Relaxed crystal structures

Sc7PS5 (Cmcm), relaxed in LDA:
{"group": "Cmcm", "cell": {"a": 3.577, "b": 11.764, "c": 21.043}, "sites": [["Sc", "4c", 0, 0.4623, 0.25], ["Sc", "8f", 0, 0.0893, 0.6161], ["Sc", "8f", 0, 0.1903, 0.1791], ["Sc", "8f", 0, 0.3618, 0.5384], ["P", "4c", 0, 0.8079, 0.25], ["S", "4a", 0, 0, 0], ["S", "8f", 0, 0.278, 0.0727], ["S", "8f", 0, 0.448, 0.6458]]}
